Relaxed structures: P3121 Se(10-10) on Pnma BaI2(101)

7 cells of Se(10-10) on 2 of BaI2(101), with [1-21-6] along [010]; the film is strained by +0.9% and −4.0% in the plane and +2.6% along its normal. The learned potential PET-MAD placed the film on the substrate, for up to three pairs of terminations. DFT then relaxed up to 6 Å on each side of the interface, with the rest of the substrate held and the rest of the film rigid, and the same atoms of each slab alone.

The interface (Ba24I48Se126), relaxed in r2SCAN+rVV10:
198
Lattice="10.5702 0 0 0 13.9117 0 0 0 57.6" pbc="T T F"
I 1.317 13.373 7.26
I 6.602 13.373 7.26
I 1.323 7.222 7.621
I 6.609 7.222 7.621
Ba 3.966 5.213 8.237
Ba 9.251 5.213 8.237
I 3.962 10.055 9.055
I 9.247 10.055 9.055
I 1.325 3.167 9.151
I 6.61 3.167 9.151
Ba 3.956 13.473 9.352
Ba 9.241 13.473 9.352
Ba 1.32 9.068 11.046
Ba 6.605 9.068 11.046
I 3.964 6.173 11.381
I 9.249 6.173 11.381
I 1.32 12.618 11.725
I 6.605 12.618 11.725
I 3.966 1.878 12.089
I 9.251 1.878 12.089
Ba 1.321 3.993 12.788
Ba 6.606 3.993 12.788
I 3.964 9.922 13.19
I 9.249 9.922 13.19
I 1.321 7.142 14.194
I 6.606 7.142 14.194
Ba 3.964 13.071 14.595
Ba 9.249 13.071 14.595
I 1.321 1.336 15.15
I 6.606 1.336 15.15
I 3.964 4.459 15.78
I 9.249 4.459 15.78
I 1.321 11.11 16.145
I 6.606 11.11 16.145
Ba 3.964 8.084 16.233
Ba 9.249 8.084 16.233
Ba 1.321 3.292 17.99
Ba 6.606 3.292 17.99
I 3.964 0.266 18.077
I 9.249 0.266 18.077
I 1.321 6.917 18.443
I 6.606 6.917 18.443
I 3.964 10.04 19.073
I 9.249 10.04 19.073
Ba 1.321 12.217 19.628
Ba 6.606 12.217 19.628
I 3.964 4.234 20.029
I 9.249 4.234 20.029
I 1.321 1.454 21.033
I 6.606 1.454 21.033
Ba 3.964 7.383 21.434
Ba 9.249 7.383 21.434
I 1.342 9.526 22.051
I 6.59 9.51 22.125
I 9.306 12.65 22.473
I 3.968 12.671 22.474
I 6.551 5.407 22.916
I 1.357 5.336 22.98
Ba 9.271 2.342 23.109
Ba 3.957 2.365 23.17
Ba 6.678 11.828 24.701
Ba 1.4 11.699 24.797
I 9.372 8.36 24.988
I 6.662 1.269 25.14
I 1.298 1.239 25.193
I 3.781 8.514 25.258
I 9.075 4.318 26.009
Ba 6.591 6.613 26.135
I 4.075 4.298 26.15
Ba 1.295 6.265 26.319
I 4.108 12.356 26.822
I 9.273 11.877 26.862
Se 0.344 8.598 28.889
Se 6.275 10.527 28.9
Se 3.428 2.554 29.23
Se 4.996 6.777 29.235
Se 1.658 12.446 29.216
Se 8.035 0.755 29.287
Se 9.594 4.495 29.347
Se 8.767 7.758 29.65
Se 2.825 5.885 29.803
Se 5.929 0.008 30.012
Se 7.394 3.909 30.029
Se 4.226 9.916 29.976
Se 1.349 1.871 30.102
Se 10.268 11.954 30.433
Se 7.763 9.677 30.553
Se 1.71 7.806 30.655
Se 3.333 11.923 30.822
Se 6.395 5.899 30.927
Se 4.91 1.919 30.976
Se 9.4 0.121 31.128
Se 0.443 3.849 31.129
Se 10.048 6.455 33.049
Se 5.544 8.499 33.045
Se 1.032 10.529 33.042
Se 7.042 12.47 33.046
Se 2.52 0.558 33.062
Se 8.547 2.58 33.09
Se 3.996 4.482 33.078
Se 7.945 5.761 33.934
Se 3.425 7.789 33.871
Se 9.485 9.794 33.87
Se 4.942 11.744 33.91
Se 0.421 13.729 33.943
Se 6.46 1.798 33.959
Se 1.926 3.759 34.02
Se 10.011 1.81 34.788
Se 5.48 3.798 34.788
Se 0.95 5.785 34.788
Se 6.99 7.773 34.788
Se 2.46 9.76 34.788
Se 8.501 11.747 34.788
Se 3.97 13.735 34.788
Se 7.771 0.508 36.883
Se 3.241 2.495 36.883
Se 9.281 4.483 36.883
Se 4.751 6.47 36.883
Se 0.221 8.458 36.883
Se 6.261 10.445 36.883
Se 1.731 12.432 36.883
Se 1.142 1.802 37.764
Se 7.183 3.789 37.764
Se 2.652 5.777 37.764
Se 8.693 7.764 37.764
Se 4.162 9.752 37.764
Se 10.203 11.739 37.764
Se 5.673 13.726 37.764
Se 4.725 1.81 38.62
Se 0.195 3.798 38.62
Se 6.235 5.785 38.62
Se 1.705 7.773 38.62
Se 7.745 9.76 38.62
Se 3.215 11.747 38.62
Se 9.255 13.735 38.62
Se 2.486 0.508 40.715
Se 8.526 2.495 40.715
Se 3.996 4.483 40.715
Se 10.036 6.47 40.715
Se 5.506 8.458 40.715
Se 0.976 10.445 40.715
Se 7.016 12.432 40.715
Se 6.428 1.802 41.596
Se 1.897 3.789 41.596
Se 7.938 5.777 41.596
Se 3.408 7.764 41.596
Se 9.448 9.752 41.596
Se 4.917 11.739 41.596
Se 0.387 13.726 41.596
Se 10.011 1.81 42.453
Se 5.48 3.798 42.453
Se 0.95 5.785 42.453
Se 6.99 7.773 42.453
Se 2.46 9.76 42.453
Se 8.501 11.747 42.453
Se 3.97 13.735 42.453
Se 7.771 0.508 44.548
Se 3.241 2.495 44.548
Se 9.281 4.483 44.548
Se 4.751 6.47 44.548
Se 0.221 8.458 44.548
Se 6.261 10.445 44.548
Se 1.731 12.432 44.548
Se 1.142 1.802 45.429
Se 7.183 3.789 45.429
Se 2.652 5.777 45.429
Se 8.693 7.764 45.429
Se 4.162 9.752 45.429
Se 10.203 11.739 45.429
Se 5.673 13.726 45.429
Se 4.675 1.768 46.293
Se 0.145 3.755 46.293
Se 6.185 5.742 46.293
Se 1.655 7.73 46.293
Se 7.695 9.717 46.293
Se 3.165 11.705 46.293
Se 9.205 13.692 46.293
Se 2.254 0.362 48.533
Se 8.294 2.35 48.533
Se 3.764 4.337 48.533
Se 9.805 6.324 48.533
Se 5.274 8.312 48.533
Se 0.744 10.299 48.533
Se 6.784 12.287 48.533
Se 6.216 1.636 49.427
Se 1.686 3.623 49.427
Se 7.726 5.611 49.427
Se 3.196 7.598 49.427
Se 9.236 9.585 49.427
Se 4.706 11.573 49.427
Se 0.176 13.56 49.427
Se 9.725 1.582 50.261
Se 5.195 3.57 50.261
Se 0.665 5.557 50.261
Se 6.705 7.544 50.261
Se 2.175 9.532 50.261
Se 8.215 11.519 50.261
Se 3.685 13.506 50.261

The strained slab of P3121 Se(10-10) alone (Se126), relaxed in r2SCAN+rVV10:
126
Lattice="10.5702 0 0 0 13.9117 0 0 0 34.56" pbc="T T F"
Se 8.013 0.667 6.729
Se 3.483 2.655 6.729
Se 9.523 4.642 6.729
Se 4.993 6.629 6.729
Se 0.463 8.617 6.729
Se 6.503 10.604 6.729
Se 1.973 12.591 6.729
Se 1.375 1.952 7.543
Se 7.415 3.94 7.543
Se 2.885 5.927 7.543
Se 8.925 7.915 7.543
Se 4.395 9.902 7.543
Se 10.435 11.889 7.543
Se 5.905 13.877 7.543
Se 4.913 1.926 8.46
Se 0.383 3.913 8.46
Se 6.423 5.9 8.46
Se 1.893 7.888 8.46
Se 7.933 9.875 8.46
Se 3.403 11.863 8.46
Se 9.444 13.85 8.46
Se 2.511 0.524 10.654
Se 8.551 2.511 10.654
Se 4.021 4.498 10.654
Se 10.061 6.486 10.654
Se 5.531 8.473 10.654
Se 1.001 10.46 10.654
Se 7.041 12.448 10.654
Se 6.451 1.778 11.524
Se 1.921 3.766 11.524
Se 7.961 5.753 11.524
Se 3.431 7.741 11.524
Se 9.471 9.728 11.524
Se 4.941 11.716 11.524
Se 0.411 13.703 11.524
Se 10.002 1.783 12.388
Se 5.472 3.771 12.388
Se 0.942 5.758 12.388
Se 6.982 7.745 12.388
Se 2.452 9.733 12.388
Se 8.492 11.72 12.388
Se 3.962 13.708 12.388
Se 7.762 0.481 14.483
Se 3.232 2.468 14.483
Se 9.272 4.456 14.483
Se 4.742 6.443 14.483
Se 0.212 8.431 14.483
Se 6.252 10.418 14.483
Se 1.722 12.405 14.483
Se 1.134 1.775 15.364
Se 7.174 3.762 15.364
Se 2.644 5.75 15.364
Se 8.684 7.737 15.364
Se 4.154 9.725 15.364
Se 10.194 11.712 15.364
Se 5.664 13.699 15.364
Se 4.717 1.783 16.221
Se 0.187 3.771 16.221
Se 6.227 5.758 16.221
Se 1.697 7.745 16.221
Se 7.737 9.733 16.221
Se 3.207 11.72 16.221
Se 9.247 13.708 16.221
Se 2.477 0.481 18.316
Se 8.517 2.468 18.316
Se 3.987 4.456 18.316
Se 10.027 6.443 18.316
Se 5.497 8.431 18.316
Se 0.967 10.418 18.316
Se 7.007 12.405 18.316
Se 6.419 1.775 19.197
Se 1.889 3.762 19.197
Se 7.929 5.75 19.197
Se 3.399 7.737 19.197
Se 9.439 9.725 19.197
Se 4.909 11.712 19.197
Se 0.379 13.699 19.197
Se 10.002 1.783 20.053
Se 5.472 3.771 20.053
Se 0.942 5.758 20.053
Se 6.982 7.745 20.053
Se 2.452 9.733 20.053
Se 8.492 11.72 20.053
Se 3.962 13.708 20.053
Se 7.762 0.481 22.148
Se 3.232 2.468 22.148
Se 9.272 4.456 22.148
Se 4.742 6.443 22.148
Se 0.212 8.431 22.148
Se 6.252 10.418 22.148
Se 1.722 12.405 22.148
Se 1.134 1.775 23.029
Se 7.174 3.762 23.029
Se 2.644 5.75 23.029
Se 8.684 7.737 23.029
Se 4.154 9.725 23.029
Se 10.194 11.712 23.029
Se 5.664 13.699 23.029
Se 4.667 1.74 23.893
Se 0.136 3.728 23.893
Se 6.176 5.715 23.893
Se 1.646 7.703 23.893
Se 7.686 9.69 23.893
Se 3.156 11.678 23.893
Se 9.197 13.665 23.893
Se 2.246 0.335 26.134
Se 8.286 2.323 26.134
Se 3.756 4.31 26.134
Se 9.796 6.297 26.134
Se 5.266 8.285 26.134
Se 0.736 10.272 26.134
Se 6.776 12.26 26.134
Se 6.207 1.609 27.028
Se 1.677 3.596 27.028
Se 7.717 5.583 27.028
Se 3.187 7.571 27.028
Se 9.227 9.558 27.028
Se 4.697 11.546 27.028
Se 0.167 13.533 27.028
Se 9.717 1.555 27.861
Se 5.187 3.542 27.861
Se 0.657 5.53 27.861
Se 6.697 7.517 27.861
Se 2.167 9.505 27.861
Se 8.207 11.492 27.861
Se 3.677 13.479 27.861

The interface (Ba24I48Se126), relaxed in r2SCAN+rVV10:
198
Lattice="10.5702 0 0 0 13.9117 0 0 0 57.6" pbc="T T F"
I 4.001 1.559 6.657
I 9.286 1.559 6.657
I 1.32 6.856 8.046
I 6.605 6.856 8.046
Ba 3.965 4.605 8.218
Ba 9.25 4.605 8.218
I 3.961 10.314 9.154
I 9.246 10.314 9.154
I 1.329 2.726 9.626
I 6.614 2.726 9.626
Ba 3.949 13.816 9.617
Ba 9.234 13.816 9.617
Ba 1.319 8.965 11.113
Ba 6.604 8.965 11.113
I 3.965 5.992 11.394
I 9.25 5.992 11.394
I 1.314 12.635 11.657
I 6.599 12.635 11.657
I 3.966 1.822 12.459
I 9.251 1.822 12.459
Ba 1.321 3.993 12.953
Ba 6.606 3.993 12.953
I 3.964 9.922 13.354
I 9.249 9.922 13.354
I 1.321 7.142 14.359
I 6.606 7.142 14.359
Ba 3.964 13.071 14.76
Ba 9.249 13.071 14.76
I 1.321 1.336 15.315
I 6.606 1.336 15.315
I 3.964 4.459 15.944
I 9.249 4.459 15.944
I 1.321 11.11 16.31
I 6.606 11.11 16.31
Ba 3.964 8.084 16.397
Ba 9.249 8.084 16.397
I 3.964 0.266 18.242
I 9.249 0.266 18.242
Ba 1.321 3.292 18.155
Ba 6.606 3.292 18.155
I 1.321 6.917 18.608
I 6.606 6.917 18.608
I 3.964 10.04 19.237
I 9.249 10.04 19.237
Ba 1.321 12.217 19.792
Ba 6.606 12.217 19.792
I 3.964 4.234 20.194
I 9.249 4.234 20.194
I 1.321 1.454 21.198
I 6.606 1.454 21.198
Ba 3.964 7.383 21.599
Ba 9.249 7.383 21.599
I 1.324 9.514 22.078
I 6.599 9.529 22.051
I 9.315 12.675 22.745
I 3.915 12.679 22.758
I 1.341 5.338 23.22
I 6.616 5.422 23.275
Ba 3.971 2.488 23.433
Ba 9.263 2.48 23.418
Ba 6.622 11.665 24.658
Ba 1.325 11.476 24.839
I 9.222 8.569 24.927
I 3.956 8.597 24.985
I 1.329 1.03 25.403
I 6.628 1.12 25.4
I 4.087 4.47 26.515
I 9.262 4.474 26.496
Ba 1.36 6.625 26.52
Ba 6.651 6.897 26.662
I 6.567 10.327 27.634
I 1.127 9.827 27.718
Se 6.959 4.409 29.277
Se 1.151 2.547 29.413
Se 8.651 8.609 29.616
Se 5.7 0.694 29.672
Se 2.802 6.973 29.802
Se 3.987 10.445 29.98
Se 10.275 12.732 29.974
Se 0.657 5.94 30.16
Se 9.599 2.046 30.351
Se 4.975 3.895 30.483
Se 6.562 7.795 30.503
Se 3.593 13.901 30.5
Se 8.155 12.057 30.728
Se 8.625 4.129 30.942
Se 1.972 10.026 31.174
Se 2.517 1.965 31.265
Se 10.072 7.671 31.271
Se 4.135 5.889 31.43
Se 7.103 0.125 31.504
Se 5.648 9.752 31.522
Se 1.12 12.133 31.803
Se 0.231 0.683 33.701
Se 6.297 2.66 33.673
Se 1.736 4.596 33.671
Se 7.778 6.568 33.674
Se 3.267 8.604 33.671
Se 9.281 10.547 33.669
Se 4.759 12.513 33.659
Se 4.182 1.918 34.486
Se 10.194 3.886 34.502
Se 1.151 7.872 34.528
Se 8.696 13.82 34.525
Se 5.676 5.863 34.551
Se 7.192 9.826 34.579
Se 2.666 11.809 34.578
Se 7.729 1.899 35.402
Se 3.198 3.886 35.402
Se 9.239 5.873 35.402
Se 4.708 7.861 35.402
Se 0.178 9.848 35.402
Se 6.218 11.836 35.402
Se 1.688 13.823 35.402
Se 5.489 0.596 37.497
Se 0.959 2.584 37.497
Se 6.999 4.571 37.497
Se 2.469 6.559 37.497
Se 8.509 8.546 37.497
Se 3.979 10.533 37.497
Se 10.019 12.521 37.497
Se 9.431 1.89 38.378
Se 4.901 3.878 38.378
Se 0.371 5.865 38.378
Se 6.411 7.852 38.378
Se 1.881 9.84 38.378
Se 7.921 11.827 38.378
Se 3.391 13.815 38.378
Se 2.443 1.899 39.234
Se 8.484 3.886 39.234
Se 3.954 5.873 39.234
Se 9.994 7.861 39.234
Se 5.463 9.848 39.234
Se 0.933 11.836 39.234
Se 6.974 13.823 39.234
Se 0.204 0.596 41.329
Se 6.244 2.584 41.329
Se 1.714 4.571 41.329
Se 7.754 6.559 41.329
Se 3.224 8.546 41.329
Se 9.264 10.533 41.329
Se 4.734 12.521 41.329
Se 4.146 1.89 42.21
Se 10.186 3.878 42.21
Se 5.656 5.865 42.21
Se 1.126 7.852 42.21
Se 7.166 9.84 42.21
Se 2.636 11.827 42.21
Se 8.676 13.815 42.21
Se 7.729 1.899 43.067
Se 3.198 3.886 43.067
Se 9.239 5.873 43.067
Se 4.708 7.861 43.067
Se 0.178 9.848 43.067
Se 6.218 11.836 43.067
Se 1.688 13.823 43.067
Se 5.489 0.596 45.162
Se 0.959 2.584 45.162
Se 6.999 4.571 45.162
Se 2.469 6.559 45.162
Se 8.509 8.546 45.162
Se 3.979 10.533 45.162
Se 10.019 12.521 45.162
Se 9.431 1.89 46.043
Se 4.901 3.878 46.043
Se 0.371 5.865 46.043
Se 6.411 7.852 46.043
Se 1.881 9.84 46.043
Se 7.921 11.827 46.043
Se 3.391 13.815 46.043
Se 2.393 1.856 46.907
Se 8.433 3.843 46.907
Se 3.903 5.831 46.907
Se 9.943 7.818 46.907
Se 5.413 9.805 46.907
Se 0.883 11.793 46.907
Se 6.923 13.78 46.907
Se 10.543 0.451 49.148
Se 6.013 2.438 49.148
Se 1.482 4.425 49.148
Se 7.523 6.413 49.148
Se 2.992 8.4 49.148
Se 9.033 10.387 49.148
Se 4.502 12.375 49.148
Se 3.934 1.724 50.041
Se 9.974 3.711 50.041
Se 5.444 5.699 50.041
Se 0.914 7.686 50.041
Se 6.954 9.674 50.041
Se 2.424 11.661 50.041
Se 8.464 13.648 50.041
Se 7.444 1.67 50.875
Se 2.913 3.658 50.875
Se 8.954 5.645 50.875
Se 4.423 7.633 50.875
Se 10.464 9.62 50.875
Se 5.934 11.607 50.875
Se 1.403 13.595 50.875

The interface (Ba24I48Se126), relaxed in r2SCAN+rVV10:
198
Lattice="10.5702 0 0 0 13.9117 0 0 0 60.48" pbc="T T F"
I 3.968 1.032 7.008
I 9.253 1.032 7.008
Ba 1.323 0.288 9.019
Ba 6.608 0.288 9.019
I 3.955 11.387 9.355
I 9.24 11.387 9.355
I 3.954 7.244 10.149
I 9.24 7.244 10.149
Ba 1.308 9.549 10.929
Ba 6.593 9.549 10.929
I 3.964 1.849 11.094
I 9.249 1.849 11.094
I 1.321 12.805 12.275
I 6.606 12.805 12.275
Ba 3.96 4.832 12.772
Ba 9.245 4.832 12.772
I 1.317 6.976 13.239
I 6.602 6.976 13.239
I 3.964 10.147 13.838
I 9.249 10.147 13.838
I 1.321 2.886 14.204
I 6.606 2.886 14.204
Ba 3.964 13.772 14.291
Ba 9.249 13.772 14.291
Ba 1.321 8.98 16.049
Ba 6.606 8.98 16.049
I 3.964 5.954 16.136
I 9.249 5.954 16.136
I 1.321 12.605 16.502
I 6.606 12.605 16.502
I 3.964 1.816 17.131
I 9.249 1.816 17.131
Ba 1.321 3.993 17.686
Ba 6.606 3.993 17.686
I 3.964 9.922 18.088
I 9.249 9.922 18.088
I 1.321 7.142 19.092
I 6.606 7.142 19.092
Ba 3.964 13.071 19.493
Ba 9.249 13.071 19.493
I 1.321 1.336 20.048
I 6.606 1.336 20.048
I 3.964 4.459 20.678
I 9.249 4.459 20.678
I 1.321 11.11 21.044
I 6.606 11.11 21.044
Ba 3.964 8.084 21.131
Ba 9.249 8.084 21.131
Ba 1.321 3.292 22.888
Ba 6.606 3.292 22.888
I 3.964 0.266 22.975
I 9.249 0.266 22.975
I 1.317 6.978 23.327
I 6.607 6.98 23.323
I 3.964 10.084 23.973
I 9.247 10.086 23.972
Ba 1.321 12.211 24.433
Ba 6.605 12.217 24.432
I 3.967 4.337 24.91
I 9.239 4.326 24.918
I 1.302 1.38 25.905
I 6.587 1.363 25.977
Ba 3.963 7.557 26.346
Ba 9.243 7.552 26.337
I 1.317 9.801 27.099
I 6.605 9.819 27.094
I 1.315 5.599 27.948
I 6.607 5.633 27.938
Ba 3.882 2.859 28.093
Ba 9.172 2.87 28.128
I 1.247 1.563 29.758
I 6.501 1.751 29.913
Se 5.212 5.701 32.188
Se 0.678 7.713 32.175
Se 6.746 9.769 32.213
Se 2.214 11.822 32.327
Se 3.624 1.654 32.416
Se 9.683 3.728 32.368
Se 8.273 13.774 32.425
Se 3.103 5.029 33.02
Se 9.139 7.051 33.028
Se 4.632 9.061 33.007
Se 0.11 11.022 33.074
Se 6.151 13.019 33.174
Se 7.604 3.123 33.324
Se 1.549 1.076 33.426
Se 2.132 7.018 33.898
Se 8.18 9.03 33.936
Se 6.623 5.153 34.022
Se 3.658 10.992 33.999
Se 5.145 1.04 34.127
Se 0.614 3.129 34.123
Se 9.674 12.901 34.121
Se 8.811 1.667 36.186
Se 4.28 3.656 36.186
Se 10.334 5.683 36.193
Se 5.8 7.672 36.199
Se 1.268 9.619 36.178
Se 7.297 11.6 36.184
Se 2.775 13.599 36.189
Se 8.225 4.939 37.021
Se 3.697 6.925 37.038
Se 9.735 8.904 37.047
Se 6.716 0.939 37.077
Se 2.178 2.93 37.05
Se 5.2 10.88 37.073
Se 0.681 12.868 37.091
Se 10.271 0.956 37.916
Se 5.741 2.943 37.916
Se 1.211 4.93 37.916
Se 7.251 6.918 37.916
Se 2.721 8.905 37.916
Se 8.761 10.893 37.916
Se 4.231 12.88 37.916
Se 3.502 1.641 40.011
Se 9.542 3.628 40.011
Se 5.012 5.615 40.011
Se 0.482 7.603 40.011
Se 6.522 9.59 40.011
Se 1.992 11.578 40.011
Se 8.032 13.565 40.011
Se 1.403 0.947 40.892
Se 7.444 2.934 40.892
Se 2.913 4.922 40.892
Se 8.954 6.909 40.892
Se 4.423 8.897 40.892
Se 10.464 10.884 40.892
Se 5.934 12.871 40.892
Se 4.986 0.956 41.748
Se 0.456 2.943 41.748
Se 6.496 4.93 41.748
Se 1.966 6.918 41.748
Se 8.007 8.905 41.748
Se 3.476 10.893 41.748
Se 9.517 12.88 41.748
Se 8.787 1.641 43.844
Se 4.257 3.628 43.844
Se 10.297 5.615 43.844
Se 5.767 7.603 43.844
Se 1.237 9.59 43.844
Se 7.277 11.578 43.844
Se 2.747 13.565 43.844
Se 6.689 0.947 44.725
Se 2.158 2.934 44.725
Se 8.199 4.922 44.725
Se 3.668 6.909 44.725
Se 9.709 8.897 44.725
Se 5.178 10.884 44.725
Se 0.648 12.871 44.725
Se 10.271 0.956 45.581
Se 5.741 2.943 45.581
Se 1.211 4.93 45.581
Se 7.251 6.918 45.581
Se 2.721 8.905 45.581
Se 8.761 10.893 45.581
Se 4.231 12.88 45.581
Se 3.502 1.641 47.676
Se 9.542 3.628 47.676
Se 5.012 5.615 47.676
Se 0.482 7.603 47.676
Se 6.522 9.59 47.676
Se 1.992 11.578 47.676
Se 8.032 13.565 47.676
Se 1.403 0.947 48.557
Se 7.444 2.934 48.557
Se 2.913 4.922 48.557
Se 8.954 6.909 48.557
Se 4.423 8.897 48.557
Se 10.464 10.884 48.557
Se 5.934 12.871 48.557
Se 4.936 0.913 49.421
Se 0.406 2.9 49.421
Se 6.446 4.888 49.421
Se 1.916 6.875 49.421
Se 7.956 8.862 49.421
Se 3.426 10.85 49.421
Se 9.466 12.837 49.421
Se 8.556 1.495 51.662
Se 4.025 3.482 51.662
Se 10.065 5.47 51.662
Se 5.535 7.457 51.662
Se 1.005 9.444 51.662
Se 7.045 11.432 51.662
Se 2.515 13.419 51.662
Se 6.477 0.781 52.556
Se 1.947 2.768 52.556
Se 7.987 4.756 52.556
Se 3.457 6.743 52.556
Se 9.497 8.73 52.556
Se 4.967 10.718 52.556
Se 0.437 12.705 52.556
Se 9.986 0.727 53.389
Se 5.456 2.715 53.389
Se 0.926 4.702 53.389
Se 6.966 6.689 53.389
Se 2.436 8.677 53.389
Se 8.476 10.664 53.389
Se 3.946 12.652 53.389
